Relaxed surfaces of Re7CN2 (P-3m1)

Miller indices refer to the conventional cell with roughly a = 2.8 Å, c = 33.8 Å. A slab's termination, or an adsorbate's site, needn't be the most stable one. Unless it was free, the lattice is the bulk crystal's, which may come from another functional.

A (0001) slab with N4Re8 beyond the crystal's formula (C2N8Re22), relaxed in r2SCAN:
32
Lattice="2.8326 0 0 -1.4163 2.4531 0 0 0 67.4774" pbc="T T F"
N 0 1.635 7.484
Re 1.416 0.818 8.58
Re 0 1.635 10.84
Re 1.416 0.818 12.953
N 0 1.635 14.343
Re 1.416 0.818 15.776
Re 0 1.635 17.841
N 1.416 0.818 19.297
Re 0 1.635 20.668
Re 1.416 0.818 22.818
Re 0 1.635 24.968
N 1.416 0.818 26.35
Re 0 1.635 27.789
Re 1.416 0.818 29.878
C 0 1.635 31.286
Re 1.416 0.818 32.665
Re 0 1.635 34.812
C 1.416 0.818 36.192
Re 0 1.635 37.599
Re 1.416 0.818 39.689
N 0 1.635 41.128
Re 1.416 0.818 42.509
Re 0 1.635 44.659
Re 1.416 0.818 46.81
N 0 1.635 48.18
Re 1.416 0.818 49.637
Re 0 1.635 51.701
N 1.416 0.818 53.134
Re 0 1.635 54.525
Re 1.416 0.818 56.637
Re 0 1.635 58.897
N 1.416 0.818 59.994

A (0001) slab with N2Re2 beyond the crystal's formula (C2N6Re16), relaxed in r2SCAN:
24
Lattice="2.8326 0 0 -1.4163 2.4531 0 0 0 53.3506" pbc="T T F"
N 0 1.635 7.499
Re 1.416 0.818 8.61
Re 0 1.635 10.758
N 1.416 0.818 12.245
Re 0 1.635 13.602
Re 1.416 0.818 15.772
Re 0 1.635 17.901
N 1.416 0.818 19.297
Re 0 1.635 20.722
Re 1.416 0.818 22.81
C 0 1.635 24.226
Re 1.416 0.818 25.597
Re 0 1.635 27.753
C 1.416 0.818 29.124
Re 0 1.635 30.54
Re 1.416 0.818 32.629
N 0 1.635 34.053
Re 1.416 0.818 35.45
Re 0 1.635 37.579
Re 1.416 0.818 39.749
N 0 1.635 41.106
Re 1.416 0.818 42.593
Re 0 1.635 44.741
N 1.416 0.818 45.851

A (0001) slab with N6Re16 beyond the crystal's formula (C4N14Re44), relaxed in r2SCAN:
62
Lattice="2.8326 0 0 0 4.9062 0 0 0 67.4774" pbc="T T F"
N 1.416 4.262 7.589
Re 0 3.301 8.585
Re 1.416 0.919 8.691
Re 0 1.624 10.845
Re 1.416 4.153 10.785
Re 1.416 0.84 12.949
Re 0 3.304 12.934
N 0 1.664 14.35
N 1.416 4.113 14.31
Re 1.416 0.839 15.772
Re 0 3.298 15.773
Re 0 1.655 17.843
Re 1.416 4.112 17.838
N 1.416 0.835 19.288
N 0 3.288 19.294
Re 0 1.651 20.669
Re 1.416 4.103 20.666
Re 1.416 0.832 22.816
Re 0 3.285 22.817
Re 0 1.647 24.966
Re 1.416 4.1 24.966
N 1.416 0.827 26.349
N 0 3.28 26.349
Re 0 1.641 27.787
Re 1.416 4.094 27.787
Re 1.416 0.822 29.879
Re 0 3.275 29.879
C 0 1.638 31.285
C 1.416 4.091 31.285
Re 1.416 0.819 32.666
Re 0 3.272 32.666
Re 0 1.634 34.812
Re 1.416 4.087 34.812
C 1.416 0.815 36.192
C 0 3.268 36.192
Re 0 1.631 37.598
Re 1.416 4.084 37.598
Re 1.416 0.812 39.69
Re 0 3.265 39.69
N 0 1.626 41.128
N 1.416 4.079 41.129
Re 1.416 0.807 42.511
Re 0 3.259 42.511
Re 0 1.621 44.661
Re 1.416 4.074 44.661
Re 1.416 0.803 46.812
Re 0 3.255 46.809
N 0 1.618 48.183
N 1.416 4.071 48.189
Re 1.416 0.794 49.639
Re 0 3.251 49.635
Re 0 1.609 51.705
Re 1.416 4.067 51.705
N 0 3.242 53.127
N 1.416 0.793 53.167
Re 0 1.603 54.543
Re 1.416 4.066 54.529
Re 0 3.282 56.632
Re 1.416 0.753 56.692
Re 1.416 3.987 58.787
Re 0 1.605 58.893
N 1.416 0.644 59.889
